Relaxed structures from a DFT study of the fcc Rh(111) / 1 atomic plane of rock-salt TiN(001) / fcc Rh(111) junction

They can include metastable forms and reference structures, such as a clean host or a free molecule. Learned potentials proposed many of the starting structures, and made any amorphous part.

The stack (N11Rh160Ti11), relaxed in r2SCAN under constraints:
182
Lattice="9.6145 0 0 2.9341 10.3556 0 0 0 36" pbc="T T F"
Rh 4.054 0.24 6.5
Rh 6.641 0.887 6.5
Rh 9.228 1.534 6.5
Rh 2.2 2.181 6.5
Rh 4.787 2.829 6.5
Rh 7.374 3.476 6.5
Rh 9.961 4.123 6.5
Rh 2.934 4.77 6.5
Rh 5.521 5.418 6.5
Rh 8.108 6.065 6.5
Rh 10.695 6.712 6.5
Rh 3.667 7.359 6.5
Rh 6.254 8.006 6.5
Rh 8.841 8.654 6.5
Rh 11.428 9.301 6.5
Rh 4.401 9.948 6.5
Rh 8.124 0.451 8.698
Rh 1.096 1.098 8.698
Rh 3.683 1.745 8.698
Rh 6.27 2.392 8.698
Rh 8.857 3.04 8.698
Rh 1.83 3.687 8.698
Rh 4.417 4.334 8.698
Rh 7.004 4.981 8.698
Rh 9.591 5.628 8.698
Rh 2.563 6.276 8.698
Rh 5.15 6.923 8.698
Rh 7.737 7.57 8.698
Rh 10.324 8.217 8.698
Rh 3.297 8.865 8.698
Rh 5.884 9.512 8.698
Rh 8.471 10.159 8.698
Rh 3.315 3.249 10.845
Rh 5.906 3.908 10.841
Rh 8.491 4.56 10.849
Rh 9.605 0.003 10.879
Rh 2.579 0.647 10.868
Rh 5.162 1.291 10.857
Rh 7.751 1.941 10.858
Rh 10.341 2.594 10.853
Rh 11.078 5.205 10.856
Rh 4.053 5.853 10.869
Rh 6.64 6.497 10.895
Rh 9.223 7.142 10.898
Rh 11.812 7.782 10.893
Rh 4.787 8.428 10.912
Rh 7.365 9.071 10.904
Rh 9.949 9.713 10.894
Rh 2.214 2.157 13.013
Rh 4.804 2.813 12.974
Rh 7.386 3.47 12.983
Rh 9.967 4.123 12.998
Rh 2.937 4.775 13.014
Rh 4.036 0.213 13.104
Rh 6.628 0.857 13.083
Rh 9.232 1.505 13.052
Rh 5.535 5.406 13.077
Rh 8.12 6.032 13.127
Rh 10.708 6.681 13.121
Rh 3.692 7.336 13.123
Rh 6.279 7.986 13.15
Rh 8.857 8.636 13.143
Rh 11.425 9.293 13.075
Rh 4.383 9.931 13.119
Rh 6.264 2.4 15.136
Rh 8.867 3.046 15.121
Rh 1.836 3.682 15.15
Rh 3.688 1.784 15.208
Rh 4.396 4.296 15.167
Rh 1.094 1.17 15.333
Rh 10.361 8.247 15.317
Rh 3.251 8.895 15.304
Rh 8.098 0.52 15.364
Rh 6.986 4.88 15.354
Rh 9.601 5.563 15.395
Rh 2.612 6.221 15.37
Rh 5.228 6.885 15.41
Rh 7.808 7.554 15.358
Rh 5.805 9.534 15.381
Rh 8.42 10.185 15.406
N 11.654 8.573 17.129
N 6.822 3.938 17.379
N 5.022 9.513 17.442
Ti 2.944 0.999 17.539
Ti 0.136 0.054 17.577
N 4.989 0.083 17.563
N 7.843 1.012 17.57
N 1.073 1.918 17.604
Ti 5.789 1.958 17.601
Ti 8.713 2.906 17.603
Ti 2.048 3.904 17.577
Ti 4.977 4.864 17.56
N 9.702 4.895 17.568
N 2.933 5.803 17.596
Ti 7.84 5.815 17.621
N 5.781 6.737 17.605
Ti 10.648 6.757 17.599
Ti 3.89 7.648 17.607
Ti 6.838 8.581 17.613
Ti 9.812 9.521 17.602
N 8.682 7.657 17.663
N 3.939 2.878 17.821
Rh 8.2 0.552 19.723
Rh 2.691 6.363 19.744
Rh 1.189 1.251 19.758
Rh 3.797 1.94 19.825
Rh 9.701 5.655 19.816
Rh 5.315 7.011 19.772
Rh 7.921 7.645 19.793
Rh 8.523 10.29 19.768
Rh 7.102 5.027 19.943
Rh 10.447 8.327 19.896
Rh 3.394 8.996 19.883
Rh 5.945 9.665 19.858
Rh 6.394 2.517 20.009
Rh 8.959 3.147 20.031
Rh 4.53 4.435 20.022
Rh 1.927 3.797 20.052
Rh 3.781 7.436 22.048
Rh 6.37 8.095 22.033
Rh 4.134 0.33 22.053
Rh 6.731 0.954 22.074
Rh 9.33 1.594 22.094
Rh 2.314 2.255 22.122
Rh 5.618 5.514 22.121
Rh 8.213 6.141 22.078
Rh 10.806 6.776 22.06
Rh 8.944 8.744 22.059
Rh 11.528 9.386 22.064
Rh 4.491 10.04 22.076
Rh 4.902 2.908 22.168
Rh 7.489 3.561 22.196
Rh 10.068 4.214 22.18
Rh 3.037 4.875 22.161
Rh 0.084 0.103 24.287
Rh 2.671 0.749 24.293
Rh 5.255 1.388 24.297
Rh 7.846 2.035 24.309
Rh 0.821 2.688 24.313
Rh 3.41 3.343 24.32
Rh 5.999 4 24.329
Rh 8.589 4.651 24.328
Rh 1.559 5.301 24.32
Rh 4.148 5.95 24.307
Rh 6.732 6.596 24.281
Rh 9.316 7.237 24.274
Rh 2.291 7.881 24.275
Rh 4.879 8.528 24.277
Rh 7.463 9.168 24.274
Rh 10.046 9.814 24.279
Rh 8.22 0.55 26.472
Rh 1.192 1.198 26.472
Rh 3.779 1.845 26.472
Rh 6.366 2.492 26.472
Rh 8.953 3.139 26.472
Rh 1.926 3.786 26.472
Rh 4.513 4.434 26.472
Rh 7.1 5.081 26.472
Rh 9.687 5.728 26.472
Rh 2.659 6.375 26.472
Rh 5.246 7.023 26.472
Rh 7.833 7.67 26.472
Rh 10.42 8.317 26.472
Rh 3.393 8.964 26.472
Rh 5.98 9.611 26.472
Rh 8.567 10.259 26.472
Rh 4.15 0.339 28.67
Rh 6.737 0.987 28.67
Rh 9.324 1.634 28.67
Rh 2.296 2.281 28.67
Rh 4.883 2.928 28.67
Rh 7.471 3.575 28.67
Rh 10.058 4.223 28.67
Rh 3.03 4.87 28.67
Rh 5.617 5.517 28.67
Rh 8.204 6.164 28.67
Rh 10.791 6.812 28.67
Rh 3.764 7.459 28.67
Rh 6.351 8.106 28.67
Rh 8.938 8.753 28.67
Rh 11.525 9.4 28.67
Rh 4.497 10.048 28.67

The stack (N11Rh160Ti11), relaxed in r2SCAN under constraints:
182
Lattice="9.6145 0 0 2.9341 10.3556 0 0 0 36" pbc="T T F"
Rh 4.054 0.24 6.5
Rh 6.641 0.887 6.5
Rh 9.228 1.534 6.5
Rh 2.2 2.181 6.5
Rh 4.787 2.829 6.5
Rh 7.374 3.476 6.5
Rh 9.961 4.123 6.5
Rh 2.934 4.77 6.5
Rh 5.521 5.418 6.5
Rh 8.108 6.065 6.5
Rh 10.695 6.712 6.5
Rh 3.667 7.359 6.5
Rh 6.254 8.006 6.5
Rh 8.841 8.654 6.5
Rh 11.428 9.301 6.5
Rh 4.401 9.948 6.5
Rh 8.124 0.451 8.698
Rh 1.096 1.098 8.698
Rh 3.683 1.745 8.698
Rh 6.27 2.392 8.698
Rh 8.857 3.04 8.698
Rh 1.83 3.687 8.698
Rh 4.417 4.334 8.698
Rh 7.004 4.981 8.698
Rh 9.591 5.628 8.698
Rh 2.563 6.276 8.698
Rh 5.15 6.923 8.698
Rh 7.737 7.57 8.698
Rh 10.324 8.217 8.698
Rh 3.297 8.865 8.698
Rh 5.884 9.512 8.698
Rh 8.471 10.159 8.698
Rh 9.61 0.016 10.843
Rh 2.585 0.672 10.842
Rh 5.171 1.323 10.851
Rh 7.757 1.969 10.859
Rh 10.346 2.618 10.872
Rh 3.318 3.258 10.895
Rh 5.903 3.904 10.893
Rh 8.491 4.546 10.898
Rh 11.08 5.191 10.905
Rh 4.046 5.834 10.902
Rh 6.63 6.478 10.891
Rh 9.217 7.123 10.876
Rh 11.804 7.766 10.867
Rh 4.778 8.411 10.856
Rh 7.366 9.06 10.859
Rh 9.954 9.715 10.853
Rh 4.065 0.232 12.988
Rh 6.646 0.888 13.005
Rh 9.231 1.54 13.026
Rh 11.445 9.285 13.009
Rh 4.42 9.934 12.974
Rh 2.212 2.166 13.08
Rh 4.8 2.794 13.124
Rh 7.391 3.442 13.127
Rh 9.983 4.098 13.125
Rh 2.953 4.753 13.143
Rh 5.523 5.404 13.109
Rh 8.103 6.05 13.104
Rh 10.686 6.705 13.089
Rh 3.651 7.339 13.099
Rh 6.249 7.971 13.084
Rh 8.847 8.622 13.05
Rh 5.883 9.51 15.135
Rh 8.478 10.156 15.127
Rh 8.128 0.445 15.153
Rh 1.078 1.062 15.176
Rh 3.302 8.906 15.197
Rh 4.47 4.321 15.333
Rh 7.015 4.996 15.288
Rh 9.576 5.661 15.269
Rh 10.319 8.276 15.315
Rh 3.667 1.642 15.362
Rh 6.284 2.339 15.41
Rh 8.899 3.038 15.439
Rh 1.901 3.66 15.407
Rh 2.501 6.306 15.382
Rh 5.114 6.942 15.398
Rh 7.727 7.581 15.43
N 3.518 0.735 17.381
N 11.332 6.31 17.453
Ti 2.572 8.155 17.542
Ti 8.361 0.704 17.564
Ti 1.673 1.655 17.565
N 6.397 1.694 17.579
Ti 4.53 2.614 17.625
N 9.244 2.599 17.601
N 2.481 3.531 17.614
Ti 7.342 3.558 17.589
Ti 10.203 4.439 17.574
Ti 3.542 5.377 17.605
Ti 6.511 6.315 17.571
N 4.623 7.234 17.563
Ti 9.381 7.214 17.56
N 7.474 8.166 17.57
Ti 5.424 9.109 17.609
N 10.318 9.074 17.633
Ti 8.346 10.065 17.597
N 5.38 4.454 17.7
N 3.569 10.029 17.82
N 8.369 5.386 18.038
Rh 6.39 2.449 19.828
Rh 9.008 3.113 19.812
Rh 2.014 3.808 19.773
Rh 4.628 4.45 19.798
Rh 2.625 6.463 19.847
Rh 5.204 7.099 19.759
Rh 7.816 7.767 19.789
Rh 10.432 8.42 19.765
Rh 3.422 9.098 19.823
Rh 7.166 5.141 19.866
Rh 9.671 5.799 19.856
Rh 1.221 1.236 20.031
Rh 3.793 1.835 19.951
Rh 6.013 9.684 20.015
Rh 8.582 10.313 20.038
Rh 8.232 0.597 20.057
Rh 3.063 4.897 22.034
Rh 5.645 5.545 22.036
Rh 10.784 6.831 22.046
Rh 3.757 7.481 22.049
Rh 2.309 2.319 22.127
Rh 4.903 2.945 22.082
Rh 7.492 3.582 22.067
Rh 10.088 4.24 22.054
Rh 8.213 6.196 22.095
Rh 6.348 8.116 22.08
Rh 8.951 8.756 22.1
Rh 11.549 9.406 22.125
Rh 4.176 0.367 22.203
Rh 6.755 1.016 22.187
Rh 9.34 1.675 22.171
Rh 4.522 10.064 22.173
Rh 0.096 0.144 24.322
Rh 2.686 0.803 24.334
Rh 5.277 1.454 24.333
Rh 7.861 2.102 24.327
Rh 0.836 2.752 24.312
Rh 3.421 3.4 24.285
Rh 6.004 4.041 24.273
Rh 8.592 4.683 24.282
Rh 1.567 5.331 24.274
Rh 4.147 5.971 24.28
Rh 6.731 6.616 24.281
Rh 9.321 7.26 24.288
Rh 2.293 7.905 24.292
Rh 4.874 8.544 24.299
Rh 7.466 9.194 24.313
Rh 10.057 9.845 24.317
Rh 8.228 0.589 26.476
Rh 1.201 1.236 26.476
Rh 3.788 1.883 26.476
Rh 6.375 2.53 26.476
Rh 8.962 3.178 26.476
Rh 1.934 3.825 26.476
Rh 4.521 4.472 26.476
Rh 7.108 5.119 26.476
Rh 9.695 5.766 26.476
Rh 2.668 6.414 26.476
Rh 5.255 7.061 26.476
Rh 7.842 7.708 26.476
Rh 10.429 8.355 26.476
Rh 3.401 9.003 26.476
Rh 5.988 9.65 26.476
Rh 8.575 10.297 26.476
Rh 4.158 0.378 28.674
Rh 6.745 1.025 28.674
Rh 9.332 1.672 28.674
Rh 2.305 2.319 28.674
Rh 4.892 2.967 28.674
Rh 7.479 3.614 28.674
Rh 10.066 4.261 28.674
Rh 3.038 4.908 28.674
Rh 5.625 5.555 28.674
Rh 8.212 6.203 28.674
Rh 10.799 6.85 28.674
Rh 3.772 7.497 28.674
Rh 6.359 8.144 28.674
Rh 8.946 8.792 28.674
Rh 11.533 9.439 28.674
Rh 4.505 10.086 28.674

The stack (N11Rh160Ti11), relaxed in r2SCAN under constraints:
182
Lattice="9.6145 0 0 2.9341 10.3556 0 0 0 36" pbc="T T F"
Rh 4.054 0.24 6.5
Rh 6.641 0.887 6.5
Rh 9.228 1.534 6.5
Rh 2.2 2.181 6.5
Rh 4.787 2.829 6.5
Rh 7.374 3.476 6.5
Rh 9.961 4.123 6.5
Rh 2.934 4.77 6.5
Rh 5.521 5.418 6.5
Rh 8.108 6.065 6.5
Rh 10.695 6.712 6.5
Rh 3.667 7.359 6.5
Rh 6.254 8.006 6.5
Rh 8.841 8.654 6.5
Rh 11.428 9.301 6.5
Rh 4.401 9.948 6.5
Rh 8.124 0.451 8.698
Rh 1.096 1.098 8.698
Rh 3.683 1.745 8.698
Rh 6.27 2.392 8.698
Rh 8.857 3.04 8.698
Rh 1.83 3.687 8.698
Rh 4.417 4.334 8.698
Rh 7.004 4.981 8.698
Rh 9.591 5.628 8.698
Rh 2.563 6.276 8.698
Rh 5.15 6.923 8.698
Rh 7.737 7.57 8.698
Rh 10.324 8.217 8.698
Rh 3.297 8.865 8.698
Rh 5.884 9.512 8.698
Rh 8.471 10.159 8.698
Rh 5.169 1.309 10.843
Rh 7.759 1.966 10.842
Rh 10.345 2.617 10.85
Rh 2.58 0.653 10.854
Rh 3.317 3.264 10.858
Rh 5.906 3.912 10.871
Rh 8.492 4.554 10.897
Rh 11.076 5.199 10.893
Rh 4.051 5.841 10.897
Rh 6.639 6.486 10.903
Rh 9.22 7.129 10.904
Rh 11.804 7.772 10.891
Rh 4.776 8.418 10.876
Rh 7.363 9.061 10.868
Rh 9.951 9.705 10.857
Rh 12.539 10.354 10.859
Rh 4.07 0.222 13.012
Rh 6.661 0.872 12.975
Rh 9.241 1.526 12.985
Rh 2.208 2.182 13.001
Rh 4.792 2.836 13.022
Rh 7.387 3.464 13.078
Rh 9.973 4.091 13.128
Rh 2.95 4.736 13.122
Rh 5.543 5.393 13.124
Rh 10.697 6.698 13.112
Rh 3.665 7.345 13.103
Rh 6.246 8 13.09
Rh 8.823 8.633 13.101
Rh 11.421 9.267 13.084
Rh 4.407 9.915 13.051
Rh 8.128 6.047 13.15
Rh 8.127 0.45 15.138
Rh 1.107 1.095 15.122
Rh 3.692 1.741 15.15
Rh 6.253 2.358 15.17
Rh 8.479 10.2 15.205
Rh 2.582 6.292 15.281
Rh 5.139 6.956 15.27
Rh 5.88 9.572 15.332
Rh 8.84 2.936 15.352
Rh 1.846 3.625 15.397
Rh 4.457 4.331 15.435
Rh 7.077 4.955 15.407
Rh 9.662 5.61 15.367
Rh 7.676 7.603 15.379
Rh 10.287 8.241 15.392
Rh 3.285 8.873 15.427
N 8.662 2.009 17.375
N 6.865 7.59 17.495
Ti 7.716 9.435 17.543
Ti 7.631 0.03 17.602
Ti 0.941 0.98 17.586
Ti 3.888 1.983 17.566
Ti 6.818 2.933 17.565
N 1.928 2.97 17.584
N 4.774 3.877 17.591
Ti 9.677 3.885 17.619
Ti 2.873 4.836 17.579
N 7.623 4.807 17.604
Ti 5.731 5.717 17.569
N 10.52 5.727 17.616
Ti 8.684 6.652 17.6
Ti 11.655 7.593 17.564
Ti 4.911 8.487 17.561
N 9.769 8.511 17.567
N 3.003 9.441 17.571
N 5.845 10.35 17.609
N 5.778 0.953 17.812
N 3.894 6.661 18.036
Rh 10.326 8.364 19.749
Rh 5.61 0.01 19.824
Rh 1.897 3.722 19.81
Rh 4.517 4.383 19.806
Rh 7.136 5.072 19.767
Rh 9.743 5.721 19.795
Rh 5.174 7.064 19.85
Rh 7.737 7.73 19.818
Rh 3.325 9.037 19.783
Rh 5.939 9.693 19.766
Rh 8.915 3.104 19.938
Rh 2.669 6.408 19.855
Rh 8.201 0.597 20.011
Rh 1.154 1.227 20.029
Rh 3.737 1.866 20.049
Rh 6.342 2.502 20.021
Rh 5.597 5.51 22.047
Rh 8.187 6.167 22.021
Rh 10.769 6.814 22.026
Rh 6.292 8.101 22.037
Rh 8.88 8.75 22.035
Rh 4.125 0.321 22.119
Rh 7.432 3.587 22.118
Rh 10.027 4.214 22.073
Rh 3.002 4.852 22.058
Rh 3.722 7.465 22.088
Rh 11.472 9.385 22.073
Rh 4.46 10.027 22.093
Rh 6.712 0.978 22.168
Rh 9.299 1.637 22.196
Rh 2.263 2.287 22.178
Rh 4.848 2.945 22.163
Rh 0.043 0.108 24.305
Rh 2.633 0.759 24.31
Rh 5.22 1.414 24.314
Rh 7.811 2.073 24.327
Rh 0.786 2.725 24.324
Rh 3.37 3.372 24.318
Rh 5.961 4.022 24.303
Rh 8.545 4.67 24.276
Rh 1.513 5.311 24.264
Rh 4.103 5.953 24.275
Rh 6.693 6.601 24.262
Rh 9.271 7.241 24.269
Rh 2.241 7.885 24.272
Rh 4.832 8.529 24.28
Rh 7.418 9.174 24.284
Rh 9.998 9.814 24.292
Rh 8.178 0.564 26.467
Rh 1.151 1.211 26.467
Rh 3.738 1.858 26.467
Rh 6.325 2.505 26.467
Rh 8.912 3.153 26.467
Rh 1.884 3.8 26.467
Rh 4.471 4.447 26.467
Rh 7.058 5.094 26.467
Rh 9.645 5.742 26.467
Rh 2.618 6.389 26.467
Rh 5.205 7.036 26.467
Rh 7.792 7.683 26.467
Rh 10.379 8.33 26.467
Rh 3.351 8.978 26.467
Rh 5.938 9.625 26.467
Rh 8.525 10.272 26.467
Rh 4.108 0.353 28.665
Rh 6.695 1 28.665
Rh 9.282 1.647 28.665
Rh 2.255 2.295 28.665
Rh 4.842 2.942 28.665
Rh 7.429 3.589 28.665
Rh 10.016 4.236 28.665
Rh 2.988 4.883 28.665
Rh 5.575 5.531 28.665
Rh 8.162 6.178 28.665
Rh 10.75 6.825 28.665
Rh 3.722 7.472 28.665
Rh 6.309 8.12 28.665
Rh 8.896 8.767 28.665
Rh 11.483 9.414 28.665
Rh 4.455 10.061 28.665

The stack (N11Rh159Ti11), relaxed in r2SCAN under constraints:
181
Lattice="9.6145 0 0 2.9341 10.3556 0 0 0 36" pbc="T T F"
Rh 4.054 0.24 6.5
Rh 6.641 0.887 6.5
Rh 9.228 1.534 6.5
Rh 2.2 2.181 6.5
Rh 4.787 2.829 6.5
Rh 7.374 3.476 6.5
Rh 9.961 4.123 6.5
Rh 2.934 4.77 6.5
Rh 5.521 5.418 6.5
Rh 8.108 6.065 6.5
Rh 10.695 6.712 6.5
Rh 3.667 7.359 6.5
Rh 6.254 8.006 6.5
Rh 8.841 8.654 6.5
Rh 11.428 9.301 6.5
Rh 4.401 9.948 6.5
Rh 8.124 0.451 8.698
Rh 1.096 1.098 8.698
Rh 3.683 1.745 8.698
Rh 6.27 2.392 8.698
Rh 8.857 3.04 8.698
Rh 1.83 3.687 8.698
Rh 4.417 4.334 8.698
Rh 7.004 4.981 8.698
Rh 9.591 5.628 8.698
Rh 2.563 6.276 8.698
Rh 5.15 6.923 8.698
Rh 7.737 7.57 8.698
Rh 10.324 8.217 8.698
Rh 3.297 8.865 8.698
Rh 5.884 9.512 8.698
Rh 8.471 10.159 8.698
Rh 11.809 7.785 10.846
Rh 4.786 8.439 10.842
Rh 9.611 0.023 10.884
Rh 2.583 0.666 10.896
Rh 5.168 1.31 10.898
Rh 7.755 1.953 10.895
Rh 10.345 2.601 10.912
Rh 3.31 3.242 10.894
Rh 5.894 3.887 10.882
Rh 8.485 4.532 10.867
Rh 11.074 5.181 10.862
Rh 4.041 5.822 10.856
Rh 6.633 6.475 10.855
Rh 9.223 7.132 10.851
Rh 7.374 9.087 10.857
Rh 9.958 9.733 10.866
Rh 8.115 6.042 13.025
Rh 10.711 6.707 13.012
Rh 3.686 7.343 12.975
Rh 6.267 7.997 12.994
Rh 8.863 8.649 13.033
Rh 4.068 0.199 13.118
Rh 6.653 0.856 13.121
Rh 9.247 1.51 13.129
Rh 2.216 2.163 13.128
Rh 4.806 2.812 13.127
Rh 7.367 3.473 13.065
Rh 9.944 4.106 13.097
Rh 2.92 4.741 13.087
Rh 5.511 5.39 13.066
Rh 11.425 9.296 13.055
Rh 4.413 9.929 13.09
Rh 5.142 6.932 15.147
Rh 7.757 7.568 15.144
Rh 9.592 5.669 15.236
Rh 2.568 6.304 15.187
Rh 3.286 8.807 15.203
Rh 3.726 1.744 15.288
Rh 6.299 2.427 15.307
Rh 8.814 3.076 15.304
Rh 6.981 5.054 15.334
Rh 10.349 8.199 15.276
Rh 8.179 0.39 15.378
Rh 1.17 1.073 15.398
Rh 1.763 3.712 15.377
Rh 4.374 4.352 15.401
Rh 5.881 9.431 15.353
Rh 8.495 10.114 15.4
N 7.662 2.831 17.125
N 10.659 3.812 17.505
Ti 8.669 4.709 17.538
Ti 1.837 5.657 17.52
Ti 7.68 7.586 17.547
Ti 3.908 9.545 17.515
Ti 3.831 0.116 17.558
N 8.532 0.053 17.602
N 1.786 1.019 17.557
Ti 6.65 0.996 17.583
Ti 9.515 1.934 17.588
Ti 2.925 2.888 17.558
Ti 5.834 3.789 17.561
N 3.921 4.728 17.551
N 6.767 5.647 17.588
Ti 4.75 6.61 17.601
N 5.759 8.604 17.576
N 8.645 9.499 17.654
N 4.734 1.931 17.789
N 9.609 6.588 17.825
Ti 10.593 8.539 17.935
N 2.846 7.597 18.121
Rh 8.216 0.479 19.725
Rh 1.224 1.087 19.739
Rh 4.428 4.393 19.738
Rh 7.051 5.025 19.7
Rh 3.821 1.748 19.77
Rh 8.908 3.127 19.835
Rh 1.84 3.758 19.77
Rh 9.638 5.757 19.793
Rh 5.916 9.43 19.767
Rh 8.57 10.071 19.775
Rh 6.336 2.45 19.853
Rh 2.623 6.349 19.899
Rh 3.283 8.814 19.89
Rh 5.244 6.942 20.004
Rh 7.799 7.585 20.02
Rh 4.116 0.219 21.996
Rh 6.708 0.864 21.998
Rh 9.298 1.529 21.988
Rh 2.264 2.185 21.976
Rh 4.839 2.832 22.026
Rh 7.425 3.478 22.014
Rh 10.011 4.138 22.028
Rh 2.964 4.776 22.008
Rh 11.467 9.31 22.028
Rh 4.448 9.943 22
Rh 5.572 5.395 22.05
Rh 8.182 6.054 22.065
Rh 10.763 6.743 22.051
Rh 3.728 7.368 22.128
Rh 6.322 8.022 22.136
Rh 8.942 8.661 22.063
Rh 0.05 0.039 24.224
Rh 2.636 0.69 24.215
Rh 5.219 1.325 24.217
Rh 7.812 1.969 24.214
Rh 0.78 2.614 24.226
Rh 3.362 3.254 24.22
Rh 5.949 3.905 24.23
Rh 8.537 4.551 24.233
Rh 1.506 5.199 24.234
Rh 4.088 5.839 24.244
Rh 9.278 7.146 24.249
Rh 10.011 9.747 24.24
Rh 6.684 6.491 24.255
Rh 2.24 7.803 24.258
Rh 4.831 8.458 24.259
Rh 7.429 9.1 24.255
Rh 8.176 0.468 26.409
Rh 1.148 1.115 26.409
Rh 3.735 1.762 26.409
Rh 6.322 2.409 26.409
Rh 8.909 3.057 26.409
Rh 1.882 3.704 26.409
Rh 4.469 4.351 26.409
Rh 7.056 4.998 26.409
Rh 9.643 5.645 26.409
Rh 2.615 6.293 26.409
Rh 5.202 6.94 26.409
Rh 7.789 7.587 26.409
Rh 10.376 8.234 26.409
Rh 3.349 8.882 26.409
Rh 5.936 9.529 26.409
Rh 8.523 10.176 26.409
Rh 4.106 0.257 28.607
Rh 6.693 0.904 28.607
Rh 9.28 1.551 28.607
Rh 2.252 2.198 28.607
Rh 4.839 2.846 28.607
Rh 7.426 3.493 28.607
Rh 10.013 4.14 28.607
Rh 2.986 4.787 28.607
Rh 5.573 5.434 28.607
Rh 8.16 6.082 28.607
Rh 10.747 6.729 28.607
Rh 3.719 7.376 28.607
Rh 6.306 8.023 28.607
Rh 8.893 8.671 28.607
Rh 11.48 9.318 28.607
Rh 4.453 9.965 28.607

The stack (N11Rh159Ti11), relaxed in r2SCAN under constraints:
181
Lattice="9.6145 0 0 2.9341 10.3556 0 0 0 36" pbc="T T F"
Rh 4.054 0.24 6.5
Rh 6.641 0.887 6.5
Rh 9.228 1.534 6.5
Rh 2.2 2.181 6.5
Rh 4.787 2.829 6.5
Rh 7.374 3.476 6.5
Rh 9.961 4.123 6.5
Rh 2.934 4.77 6.5
Rh 5.521 5.418 6.5
Rh 8.108 6.065 6.5
Rh 10.695 6.712 6.5
Rh 3.667 7.359 6.5
Rh 6.254 8.006 6.5
Rh 8.841 8.654 6.5
Rh 11.428 9.301 6.5
Rh 4.401 9.948 6.5
Rh 8.124 0.451 8.698
Rh 1.096 1.098 8.698
Rh 3.683 1.745 8.698
Rh 6.27 2.392 8.698
Rh 8.857 3.04 8.698
Rh 1.83 3.687 8.698
Rh 4.417 4.334 8.698
Rh 7.004 4.981 8.698
Rh 9.591 5.628 8.698
Rh 2.563 6.276 8.698
Rh 5.15 6.923 8.698
Rh 7.737 7.57 8.698
Rh 10.324 8.217 8.698
Rh 3.297 8.865 8.698
Rh 5.884 9.512 8.698
Rh 8.471 10.159 8.698
Rh 9.612 0.025 10.848
Rh 11.802 7.769 10.848
Rh 2.59 0.673 10.852
Rh 5.173 1.328 10.871
Rh 7.756 1.973 10.885
Rh 10.339 2.612 10.893
Rh 3.308 3.253 10.899
Rh 5.899 3.907 10.898
Rh 8.484 4.55 10.899
Rh 11.075 5.184 10.886
Rh 4.047 5.829 10.877
Rh 6.628 6.477 10.873
Rh 9.213 7.123 10.853
Rh 4.777 8.416 10.851
Rh 7.366 9.07 10.855
Rh 9.954 9.727 10.855
Rh 4.076 0.235 13.024
Rh 10.685 6.689 13.039
Rh 3.673 7.331 13.042
Rh 6.253 7.974 13.045
Rh 8.848 8.62 13.017
Rh 11.451 9.284 12.992
Rh 4.431 9.94 12.986
Rh 6.649 0.894 13.053
Rh 9.231 1.539 13.079
Rh 2.21 2.17 13.124
Rh 4.798 2.807 13.132
Rh 9.975 4.105 13.139
Rh 2.946 4.752 13.102
Rh 5.528 5.419 13.124
Rh 8.102 6.053 13.094
Rh 7.383 3.468 13.151
Rh 3.318 8.863 15.143
Rh 5.897 9.479 15.143
Rh 8.132 0.383 15.194
Rh 1.088 1.034 15.24
Rh 2.56 6.295 15.244
Rh 10.335 8.196 15.198
Rh 8.485 10.099 15.159
Rh 4.438 4.343 15.294
Rh 9.594 5.67 15.303
Rh 7.734 7.532 15.345
Rh 3.665 1.652 15.392
Rh 6.27 2.342 15.387
Rh 8.9 3.018 15.395
Rh 1.892 3.694 15.429
Rh 6.999 5.024 15.366
Rh 5.138 6.916 15.479
N 3.398 1.108 17.429
N 6.273 2.046 17.425
N 9.127 2.957 17.45
N 2.38 3.895 17.476
Ti 9.249 7.72 17.546
Ti 2.464 8.621 17.475
Ti 5.274 0.167 17.618
Ti 1.509 2.007 17.649
Ti 7.267 3.82 17.609
Ti 10.128 4.841 17.65
Ti 3.388 5.819 17.605
Ti 5.346 9.513 17.603
Ti 8.222 1.048 17.651
Ti 4.333 2.995 17.658
N 4.463 7.64 17.715
N 0.46 0.1 17.771
Ti 6.391 6.662 17.809
N 11.193 6.772 17.834
N 7.292 8.573 17.79
N 10.123 9.538 17.768
N 5.301 4.811 18.295
N 8.254 5.707 18.293
Rh 11.659 7.359 19.842
Rh 4.657 8.056 19.835
Rh 9.895 9.413 19.831
Rh 2.891 10.091 19.814
Rh 7.255 8.763 19.86
Rh 2.504 0.393 19.974
Rh 5.081 1.036 20.013
Rh 7.671 1.699 20.04
Rh 10.25 2.313 20.042
Rh 3.211 2.911 20.031
Rh 5.818 3.577 19.969
Rh 8.416 4.26 19.985
Rh 4.077 5.483 20.015
Rh 9.03 6.772 19.983
Rh 1.422 4.831 20.066
Rh 8.049 0.129 22.115
Rh 5.103 6.621 22.146
Rh 7.633 7.261 22.125
Rh 10.244 7.9 22.088
Rh 3.212 8.547 22.067
Rh 5.796 9.178 22.095
Rh 8.396 9.828 22.102
Rh 1.015 0.771 22.158
Rh 3.606 1.429 22.202
Rh 6.187 2.1 22.181
Rh 8.757 2.759 22.193
Rh 1.74 3.366 22.234
Rh 4.347 4.02 22.211
Rh 6.93 4.703 22.155
Rh 9.53 5.327 22.204
Rh 2.527 5.976 22.154
Rh 3.593 7.055 24.348
Rh 6.178 7.701 24.341
Rh 8.768 8.347 24.329
Rh 11.354 8.994 24.328
Rh 4.32 9.631 24.337
Rh 6.912 10.275 24.341
Rh 6.567 0.563 24.356
Rh 9.151 1.207 24.355
Rh 2.12 1.86 24.376
Rh 4.713 2.511 24.375
Rh 7.291 3.162 24.376
Rh 9.874 3.811 24.381
Rh 2.859 4.465 24.369
Rh 5.45 5.113 24.361
Rh 8.03 5.762 24.358
Rh 10.617 6.416 24.36
Rh 2.492 0.364 26.529
Rh 5.079 1.011 26.529
Rh 7.666 1.658 26.529
Rh 10.253 2.305 26.529
Rh 3.226 2.952 26.529
Rh 5.813 3.6 26.529
Rh 8.4 4.247 26.529
Rh 10.987 4.894 26.529
Rh 3.959 5.541 26.529
Rh 6.546 6.189 26.529
Rh 9.133 6.836 26.529
Rh 11.72 7.483 26.529
Rh 4.693 8.13 26.529
Rh 7.28 8.777 26.529
Rh 9.867 9.425 26.529
Rh 12.454 10.072 26.529
Rh 8.037 0.153 28.727
Rh 1.009 0.8 28.727
Rh 3.596 1.447 28.727
Rh 6.183 2.094 28.727
Rh 8.771 2.742 28.727
Rh 1.743 3.389 28.727
Rh 4.33 4.036 28.727
Rh 6.917 4.683 28.727
Rh 9.504 5.33 28.727
Rh 2.476 5.978 28.727
Rh 5.063 6.625 28.727
Rh 7.651 7.272 28.727
Rh 10.238 7.919 28.727
Rh 3.21 8.567 28.727
Rh 5.797 9.214 28.727
Rh 8.384 9.861 28.727
